Relaxed structures from a DFT study of one Cu atom on free-standing graphene with a four-atom hole (one C and its three neighbours) whose 6 rim atoms each carry one H

They can include metastable forms and reference structures, such as a clean host or a free molecule. Learned potentials proposed many of the starting structures, and made any amorphous part.

A slab (C68CuH6, net moment 1 μB), relaxed in r2SCAN+rVV10:
75
Lattice="14.7285 0 0 -7.3642 12.7552 0 0 0 14" pbc="T T F"
H -6.141 11.394 5.198
H 6.041 11.413 5.303
C 8.606 10.443 5.707
C 6.12 10.507 5.907
C 7.372 9.818 5.978
C -4.9 9.885 6.12
C -3.676 10.631 6.29
H 0.427 1.599 6.427
C -4.89 8.486 6.414
C 7.383 8.461 6.41
C -2.45 9.929 6.438
C 4.929 9.906 6.402
C -3.668 12.066 6.427
C 4.944 0.014 6.511
C 8.615 7.777 6.505
C -2.437 8.506 6.537
C -1.212 10.635 6.523
C -1.2 12.057 6.533
C 7.393 0.007 6.646
C 2.536 0.067 6.562
C 4.955 1.429 6.633
C 2.526 1.462 6.615
C 1.32 2.166 6.634
C -3.665 7.795 6.572
C 6.16 7.785 6.58
C 0.016 8.51 6.646
C 4.93 8.504 6.587
C 0.013 9.926 6.601
C 2.48 9.939 6.635
C 1.249 10.637 6.647
C 7.397 1.421 6.736
C 6.179 2.133 6.717
C 3.748 2.161 6.674
C 7.39 5.671 6.743
C -3.665 6.386 6.734
C 6.163 6.379 6.72
C 8.617 6.373 6.688
C -1.214 7.801 6.663
C 1.247 7.8 6.701
C 3.702 7.803 6.715
C 2.476 8.513 6.662
C 3.715 10.662 6.667
C 1.256 12.05 6.699
H -5.784 12.345 6.7
C 3.72 3.566 6.767
C 6.168 3.552 6.772
C 2.486 4.264 6.841
C 4.947 4.269 6.782
C 7.394 4.256 6.796
C 2.478 5.681 6.837
C 4.938 5.681 6.786
C 9.84 5.673 6.772
C -1.213 6.386 6.812
C 1.247 6.383 6.799
C 3.706 6.391 6.793
C 8.624 2.126 6.861
C 1.253 3.54 6.852
C 8.619 3.548 6.851
C 9.837 4.26 6.881
C -2.439 5.683 6.85
C 0.014 5.665 6.88
C 2.481 12.741 6.912
C 9.835 1.421 6.993
C 11.058 3.557 7.019
C -2.447 4.276 7.037
C 0.009 4.253 7.015
C 3.699 12.035 7.024
C 11.048 2.145 7.13
C -1.234 3.573 7.242
Cu 6.463 11.733 7.438
C 12.247 1.466 7.477
C 13.394 2.211 7.62
C 4.845 12.748 7.728
H -0.467 1.703 8.011
H 4.638 12.592 8.802

A slab (C68CuH6, net moment 1 μB), relaxed in r2SCAN+rVV10:
75
Lattice="14.7285 0 0 -7.3642 12.7552 0 0 0 14" pbc="T T F"
H -5.861 10.477 5.202
H 6.121 11.501 5.995
C -6.099 10.579 6.276
C 6.115 10.496 6.386
C 7.333 9.875 6.527
Cu -6.034 12.488 6.563
C 4.886 9.902 6.762
C 7.346 8.497 6.872
C 6.118 7.8 6.983
C 8.579 7.809 7.008
C 4.883 8.499 6.965
C -4.909 9.943 6.979
C 3.676 10.637 6.989
C 7.345 5.691 7.149
C 6.119 6.39 7.12
C 8.574 6.407 7.139
C 3.661 7.802 7.15
C -4.912 8.535 7.089
C 2.451 9.936 7.122
C 7.34 0.015 7.208
C 9.791 0.022 7.161
C 7.339 1.437 7.215
C 9.779 1.44 7.235
C 8.556 2.151 7.219
C 8.567 3.567 7.228
C 7.344 4.277 7.204
C 4.894 5.687 7.228
C 2.439 8.513 7.187
C 1.212 10.644 7.202
C 1.205 12.062 7.165
C 3.671 12.072 7.152
H -0.437 1.574 7.299
C 6.122 2.149 7.281
C 10.981 2.167 7.327
C 6.122 3.566 7.257
C 4.9 4.277 7.313
C 9.79 4.286 7.282
C 9.799 5.697 7.264
C 3.665 6.39 7.266
C -3.7 7.819 7.301
C 1.214 7.805 7.335
C -0.015 9.935 7.298
C -3.728 10.643 7.334
C -1.247 10.644 7.337
C -1.245 12.06 7.285
C 4.897 0.018 7.414
C 12.19 0.061 7.37
C 4.906 1.443 7.421
C 12.197 1.457 7.386
C 13.401 2.163 7.438
C 11.012 3.578 7.366
C 2.445 5.685 7.426
C 11.025 6.401 7.352
C -1.239 7.804 7.396
C -2.472 8.52 7.352
C -0.015 8.515 7.352
C -2.483 9.934 7.365
C 3.685 3.574 7.494
C 12.243 4.276 7.487
C -2.479 5.689 7.464
C -1.241 6.389 7.473
C 1.215 6.392 7.459
C 3.708 2.164 7.589
C -1.252 3.546 7.571
C 2.459 4.279 7.584
C -0.011 5.67 7.557
C -3.679 12.072 7.597
H 5.764 12.327 7.577
C -0.006 4.257 7.706
C 1.252 3.571 7.876
C 2.538 1.477 8.019
C 2.567 0.048 8.091
C 1.38 2.233 8.289
H -5.539 12.283 8.701
H 0.565 1.742 8.798

A slab (C68CuH6, net moment 1 μB), relaxed in r2SCAN+rVV10:
75
Lattice="14.7285 0 0 -7.3642 12.7552 0 0 0 14" pbc="T T F"
H 1.334 2.331 5.374
H -6.161 11.411 5.612
H 6.139 11.53 5.961
C 8.589 10.433 6.065
C 7.354 9.797 6.287
C 6.128 10.49 6.273
Cu -0.475 1.194 6.517
C 1.215 2.147 6.46
C -4.927 9.872 6.488
C 7.357 8.43 6.655
C 9.811 8.469 6.745
C 4.93 9.905 6.698
C -3.699 10.619 6.693
C 2.464 1.41 6.806
C 3.685 2.123 6.84
C 6.125 7.757 6.808
C 8.587 7.752 6.77
C 4.908 8.48 6.835
C -2.471 9.919 6.832
C -3.691 12.04 6.831
C 2.489 0.052 6.945
C 4.905 1.407 6.895
C 6.131 2.115 6.944
C 3.662 3.538 6.884
C 4.886 4.235 6.936
C 7.353 5.645 6.945
C 6.121 6.348 6.917
C 8.583 6.347 6.929
C -3.69 7.783 6.924
C -2.462 8.497 6.924
C -1.233 10.626 6.911
C -1.225 12.038 6.887
C -2.457 12.743 6.861
C 7.361 1.409 6.981
C 6.121 3.526 6.953
C 1.184 3.551 7.026
C 2.416 4.249 7.004
C 7.349 4.233 6.993
C 4.894 5.653 6.968
C 9.808 5.657 7.046
C 3.673 6.369 7.024
C 3.682 7.787 6.976
C 0 8.508 7.045
C 2.459 8.507 6.994
C 0.003 9.923 6.988
C 2.479 9.931 6.984
C 1.236 10.631 7.005
C 3.715 10.64 6.958
C 1.236 12.047 7.005
C 0.004 12.749 6.951
C 9.825 0 7.124
C 8.581 2.119 7.072
C 8.578 3.533 7.072
C 9.801 4.248 7.139
C 2.44 5.666 7.098
C 1.221 6.382 7.148
C 11.038 6.372 7.058
C -1.234 7.798 7.063
C 1.228 7.804 7.067
H -5.82 12.322 7.123
C 9.81 1.416 7.178
C -2.466 5.677 7.191
C -1.235 6.385 7.204
C 3.707 12.056 7.209
C 11.011 2.145 7.35
C 11.02 3.552 7.296
C -0.001 4.247 7.347
C 12.253 4.266 7.345
C -0.003 5.675 7.269
C 12.209 0.034 7.625
C -1.267 3.575 7.579
C 12.206 1.445 7.695
C 13.385 2.217 7.984
H 5.722 12.248 7.966
H -0.564 1.808 8.626

A slab (C68CuH6, net moment 1 μB), relaxed in r2SCAN+rVV10:
75
Lattice="14.7285 0 0 -7.3642 12.7552 0 0 0 14" pbc="T T F"
H -6.146 11.365 5.093
H 6.153 11.507 5.489
C 8.608 10.411 5.594
C 6.149 10.478 5.825
C 7.373 9.783 5.856
H 0.438 1.701 5.988
C -4.901 9.863 6.013
C -3.677 10.614 6.197
C 7.383 8.429 6.274
C 9.839 8.463 6.312
C -2.449 9.918 6.343
C 4.956 9.9 6.268
C 8.616 7.749 6.394
C -2.436 8.496 6.436
C -1.208 10.626 6.431
C -3.674 12.044 6.357
C 2.519 0.039 6.479
C 1.272 2.148 6.531
C -3.664 7.779 6.478
C -1.209 7.798 6.55
C 6.157 7.762 6.466
C 0.021 8.503 6.53
C 2.484 8.503 6.545
C 4.937 8.482 6.456
C 0.022 9.922 6.494
C 2.501 9.932 6.519
C 1.259 10.633 6.536
C 3.734 10.644 6.502
C -1.202 12.045 6.462
C -2.43 12.75 6.461
C 2.505 1.43 6.556
C 4.939 1.408 6.597
C 3.728 2.137 6.641
C 6.158 6.354 6.633
C 8.617 6.352 6.61
C 1.251 7.794 6.582
C 3.707 7.789 6.588
C 1.258 12.046 6.581
H -5.799 12.301 6.561
C 0.026 12.751 6.56
C 7.39 1.41 6.654
C 6.166 2.116 6.665
C 3.709 3.544 6.712
C 6.16 3.532 6.717
C 4.934 4.247 6.72
C 7.386 4.238 6.739
C 0.007 5.665 6.739
C 2.473 5.671 6.739
C 4.93 5.66 6.703
C 7.384 5.651 6.674
C 9.841 5.66 6.722
C -3.664 6.372 6.659
C -1.211 6.38 6.691
C 1.243 6.375 6.674
C 3.701 6.374 6.69
C 2.486 12.751 6.718
C 9.841 1.413 6.829
C 8.613 2.119 6.76
C 1.246 3.546 6.752
C 8.612 3.531 6.796
C 2.471 4.251 6.767
C -2.436 5.673 6.767
C 3.725 12.056 6.755
C -0.01 4.241 6.896
C 9.841 4.245 6.858
C 11.042 2.128 7.04
C 11.053 3.55 7.025
C -2.432 4.275 7.017
C 12.245 0.045 7.145
C -1.222 3.582 7.209
C 12.24 1.408 7.314
H 5.791 12.265 7.387
C 13.352 2.229 7.912
Cu 0.345 1.414 8.144
H 12.97 2.514 8.907

A slab (C68CuH6, net moment 1 μB), relaxed in r2SCAN+rVV10:
75
Lattice="14.7285 0 0 -7.3642 12.7552 0 0 0 14" pbc="T T F"
H -6.132 11.423 5.216
H 6.049 11.429 5.291
C 8.613 10.46 5.704
C 6.126 10.518 5.888
C 7.378 9.829 5.957
C -4.895 9.895 6.111
C -3.671 10.637 6.292
C -4.885 8.491 6.386
C 7.387 8.467 6.373
C -2.445 9.934 6.428
C 4.934 9.913 6.376
C -3.664 12.07 6.445
C 4.948 0.018 6.511
H 0.432 1.594 6.483
C -3.661 7.8 6.543
C 6.164 7.79 6.538
C 8.62 7.782 6.465
C -2.433 8.511 6.517
C -1.208 10.64 6.51
C -1.196 12.062 6.52
C 7.398 0.011 6.622
C 2.541 0.067 6.607
C 4.959 1.433 6.627
C 8.621 6.377 6.639
C -1.209 7.806 6.643
C 0.021 8.514 6.627
C 2.48 8.518 6.637
C 4.934 8.51 6.552
C 0.017 9.93 6.582
C 2.484 9.943 6.61
C 1.253 10.641 6.625
C 3.72 10.668 6.643
C 7.401 1.425 6.703
C 2.53 1.463 6.651
C 6.183 2.138 6.69
C 1.325 2.166 6.673
C 3.752 2.164 6.681
C 6.173 3.557 6.735
C 7.398 4.261 6.747
C 4.942 5.685 6.748
C 7.394 5.675 6.692
C 9.844 5.678 6.726
C -3.66 6.39 6.697
C 6.167 6.383 6.673
C 1.251 7.805 6.68
C 3.706 7.808 6.683
C 1.26 12.054 6.672
C 8.629 2.131 6.819
C 3.724 3.57 6.758
C 8.623 3.553 6.803
C 2.49 4.268 6.837
C 4.951 4.274 6.752
C 9.841 4.264 6.834
C -2.435 5.688 6.822
C 2.482 5.685 6.819
C -1.209 6.39 6.792
C 1.251 6.387 6.783
C 3.71 6.395 6.763
H -5.774 12.34 6.767
C 1.257 3.543 6.865
C 0.018 5.669 6.868
C 2.484 12.747 6.883
C 9.839 1.427 6.957
C 11.061 3.562 6.982
C -2.444 4.282 7.011
C 0.012 4.258 7.016
C 3.702 12.04 7.001
C 11.051 2.15 7.097
C -1.234 3.58 7.237
Cu 6.462 11.74 7.427
C 12.246 1.473 7.462
C 13.389 2.221 7.624
C 12.208 -0.001 7.711
H -0.481 1.718 8.037
H 4.633 12.597 8.784

A slab (C68CuH6, net moment 1 μB), relaxed in r2SCAN+rVV10:
75
Lattice="14.7285 0 0 -7.3642 12.7552 0 0 0 14" pbc="T T F"
H -6.312 11.125 5.707
H -5.438 12.644 5.715
H 0.432 1.739 6.486
H 6.064 11.492 6.477
C 2.522 0.118 6.589
C 8.513 10.49 6.578
C -4.929 9.878 6.83
C 6.069 10.475 6.846
C -3.698 10.626 6.845
C -3.668 12.065 6.836
C 2.505 1.526 6.909
C 1.315 2.242 6.856
C 7.285 9.802 6.898
C -2.476 9.92 7.098
C 4.897 0.003 7.164
C -2.476 8.505 7.241
C 9.799 8.492 7.16
C -1.25 10.627 7.241
C 4.902 1.424 7.326
C 3.695 2.163 7.298
C 1.223 3.562 7.303
C -3.703 7.791 7.282
C 8.57 7.777 7.32
C 7.327 8.453 7.289
C 4.88 9.895 7.295
C -1.247 12.047 7.283
C 7.339 0.001 7.436
C 11.021 6.38 7.436
C -1.25 7.796 7.383
C -0.024 8.504 7.413
C -0.023 9.921 7.382
C 7.339 1.416 7.516
C 6.115 2.124 7.499
C 3.672 3.561 7.497
C -0.022 4.244 7.516
C 2.444 4.265 7.499
C -2.48 5.669 7.501
C -0.024 5.659 7.52
C 9.796 5.672 7.515
C -1.253 6.379 7.483
C 1.205 6.379 7.532
C 8.571 6.377 7.497
C 1.205 7.795 7.5
C 6.105 7.775 7.491
C 2.431 8.503 7.529
C 4.881 8.487 7.492
C 2.441 9.928 7.514
C 1.203 10.632 7.479
C 3.667 10.633 7.509
C 1.204 12.049 7.497
C 9.787 0.004 7.618
C 8.557 2.129 7.605
C 6.115 3.544 7.6
C 8.564 3.546 7.622
C 4.894 4.258 7.618
C 7.339 4.253 7.626
C 9.788 4.26 7.606
C 12.243 4.258 7.622
C 2.433 5.676 7.602
C 7.341 5.668 7.598
C 6.113 6.368 7.615
C 3.655 7.792 7.598
C 9.781 1.422 7.66
C 10.99 2.145 7.74
C -1.257 3.534 7.713
C 11.012 3.554 7.661
C 4.887 5.669 7.663
C 3.658 6.379 7.652
C 3.665 12.057 7.708
Cu -6.141 12.029 7.831
C 12.174 0.043 8.026
C 12.204 1.444 7.966
C 13.403 2.171 8.03
H -0.425 1.632 8.293
H 5.727 12.287 8.29

A slab (C68CuH6, net moment 1 μB), relaxed in r2SCAN+rVV10:
75
Lattice="14.7285 0 0 -7.3642 12.7552 0 0 0 14" pbc="T T F"
H 8.668 9.956 5.107
Cu -5.97 12.33 5.849
C 8.603 10.436 6.099
H 6.142 11.628 6.585
C 7.33 9.889 6.691
C -4.882 9.903 6.817
C 6.151 10.576 6.842
C 8.591 7.796 7.018
C -4.889 8.511 7.025
C 7.355 8.496 6.985
C -3.706 10.627 7.127
C 8.587 6.401 7.198
C 6.134 7.814 7.195
C 4.928 9.951 7.238
C 4.906 0.015 7.264
C 7.36 0.02 7.346
C 4.913 1.441 7.326
C 7.357 1.441 7.343
C 6.134 2.15 7.328
C 6.129 3.569 7.336
C 7.353 4.278 7.32
C 7.355 5.693 7.259
C 9.811 5.694 7.338
C 6.132 6.399 7.281
C -3.68 7.811 7.283
C 4.911 8.531 7.292
C -2.465 9.93 7.294
C -3.681 12.062 7.264
C -1.226 12.062 7.294
C 2.478 1.458 7.447
H 0.377 1.592 7.406
C 3.704 2.162 7.386
C 8.571 2.156 7.416
C 3.68 3.575 7.435
C 8.576 3.571 7.385
C 4.906 4.283 7.379
C 9.798 4.288 7.447
C 4.906 5.695 7.385
C -3.689 6.398 7.397
C 3.686 7.822 7.435
C -2.455 8.518 7.351
C 0.002 9.943 7.445
C -1.233 10.645 7.356
C 1.226 12.072 7.437
C 2.481 0.031 7.466
C 1.282 2.167 7.511
C 3.681 6.404 7.467
C -1.225 7.81 7.49
C 1.23 7.815 7.529
C 0 8.523 7.499
C 2.463 8.53 7.477
C 2.479 9.955 7.487
C 1.232 10.655 7.473
C 3.711 10.667 7.493
C 9.806 0.034 7.562
C 9.792 1.451 7.566
C 2.453 4.278 7.563
C -2.469 5.694 7.571
C 2.456 5.694 7.564
C -1.234 6.399 7.605
C 1.224 6.397 7.595
C 1.22 3.555 7.654
C 11.011 3.587 7.65
C 12.239 4.289 7.728
C -0.009 5.677 7.687
C 3.682 12.096 7.73
C 10.984 2.179 7.754
C -0.019 4.264 7.822
C -1.279 3.577 8.008
H -5.691 12.29 8.007
C 12.148 0.081 8.165
C 12.157 1.489 8.151
C 13.32 2.241 8.41
H 5.682 12.323 8.484
H -0.588 1.735 8.893

A slab (C68H6), relaxed in r2SCAN+rVV10:
74
Lattice="14.7285 0 0 -7.3642 12.7552 0 0 0 14" pbc="T T F"
H -5.61 12.385 5.626
C 2.604 0.093 6.098
H 0.419 1.67 6.052
C 2.533 1.476 6.357
C 1.318 2.189 6.359
C -3.657 12.071 6.491
C 3.723 2.149 6.729
C -3.687 10.639 6.672
C 4.928 0.007 6.757
C 4.93 1.425 6.819
C 1.236 3.521 6.79
C -4.925 9.917 6.812
C -2.466 9.926 6.818
H 6.184 11.605 6.799
C 3.693 3.547 6.906
C 2.46 4.246 6.931
C -3.685 7.784 6.892
C -2.46 8.499 6.902
C 9.816 8.488 6.871
C -1.228 10.627 6.911
C -1.226 12.046 6.923
C 6.144 2.127 6.987
C 6.137 3.541 7.037
C -0.003 4.216 7.04
C 4.913 4.25 7.028
C -0.004 5.638 7.044
C -2.46 5.656 7.041
C 9.815 5.659 7.026
C -1.232 6.364 7.038
C 8.59 6.361 7.021
C 11.043 6.367 6.977
C -1.233 7.786 6.992
C 8.593 7.772 6.971
C -0.004 8.497 7.041
C 7.359 8.452 7.017
C -0.004 9.918 7.045
C 7.357 9.86 6.991
C 6.142 10.549 7.003
C 8.571 10.55 6.968
C 7.36 1.415 7.077
C 8.583 3.541 7.124
C 7.36 4.247 7.08
C 9.808 4.25 7.117
C 2.452 5.656 7.062
C 4.905 5.659 7.098
C 7.361 5.66 7.066
C 1.224 6.364 7.052
C 3.677 6.367 7.126
C 6.13 6.36 7.09
C 1.224 7.786 7.091
C 6.127 7.772 7.093
H -6.208 11.609 7.147
C -0.005 12.753 7.066
C 8.576 2.127 7.17
C 11.029 3.547 7.223
C 12.262 4.245 7.177
C 3.677 7.784 7.184
C 2.452 8.499 7.171
C 4.904 8.488 7.18
C 4.916 9.917 7.204
C 1.22 10.627 7.18
C 1.218 12.046 7.19
C 9.795 0.006 7.349
C 9.792 1.423 7.312
C -1.24 3.519 7.293
C 2.459 9.925 7.251
C 11.001 2.147 7.387
C 3.682 10.637 7.371
C 3.658 12.066 7.57
C 12.2 1.467 7.717
C 13.414 2.18 7.703
C 12.137 0.079 7.944
H -0.41 1.656 7.984
H 5.64 12.359 8.374
